Relaxed structures: ScOBr on PtO2

In the stack, the two sheets are strained by up to about 3% to share a cell.

The stack (Br14O36Pt11Sc14), relaxed in r2SCAN+rVV10:
75
Lattice="8.4562 0 0 0.6794 11.2799 0 0 0 24.7436" pbc="T T F"
O 1.802 0.336 7.025
O 7.248 1.364 7.023
O 4.235 2.391 7.025
O 1.222 3.422 7.027
O 6.662 4.445 7.031
O 3.65 5.468 7.035
O 0.636 6.491 7.035
O 6.08 7.516 7.033
O 3.067 8.541 7.032
O 8.511 9.566 7.03
O 5.496 10.591 7.028
Pt 5.444 1.024 7.943
Pt 2.43 2.051 7.941
Pt 7.873 3.078 7.944
Pt 3.693 10.254 7.948
Pt 0.68 11.279 7.946
Pt 4.859 4.102 7.951
Pt 1.847 5.128 7.956
Pt 7.288 6.153 7.957
Pt 4.277 7.179 7.956
Pt 1.263 8.204 7.954
Pt 6.707 9.229 7.95
O 3.636 0.689 8.86
O 0.625 1.712 8.852
O 6.071 2.732 8.858
O 3.056 3.757 8.867
O 8.498 4.785 8.874
O 5.484 5.812 8.877
O 2.472 6.841 8.876
O 7.917 7.867 8.872
O 4.906 8.894 8.869
O 1.892 9.917 8.869
O 7.332 10.943 8.867
Br 4.548 0.164 11.897
Br 1.02 1.782 11.91
Br 5.937 3.4 11.905
Br 2.411 5.008 11.895
Br 7.34 6.613 11.892
Br 3.808 8.225 11.893
Br 8.742 9.837 11.889
Sc 0.309 0.168 13.882
Sc 5.239 1.781 13.882
Sc 1.712 3.394 13.883
Sc 6.641 5.006 13.882
Sc 3.113 6.616 13.88
Sc 8.043 8.226 13.877
Sc 4.516 9.837 13.879
O 7.003 0.975 14.565
O 3.476 2.587 14.565
O 8.404 4.199 14.564
O 4.877 5.81 14.565
O 1.35 7.422 14.565
O 6.279 9.032 14.564
O 2.753 10.644 14.565
O 4.538 0.169 15.108
O 1.011 1.781 15.112
O 5.94 3.392 15.111
O 2.413 5.005 15.109
O 7.342 6.617 15.107
O 3.815 8.227 15.107
O 8.744 9.838 15.106
Sc 2.774 0.975 15.794
Sc 7.704 2.587 15.794
Sc 4.177 4.198 15.794
Sc 0.649 5.81 15.793
Sc 5.578 7.421 15.793
Sc 2.051 9.033 15.794
Sc 6.98 10.643 15.793
Br 7.003 0.975 17.777
Br 3.476 2.587 17.777
Br 8.405 4.199 17.777
Br 4.878 5.811 17.777
Br 1.35 7.422 17.776
Br 6.28 9.033 17.777
Br 2.754 10.644 17.777
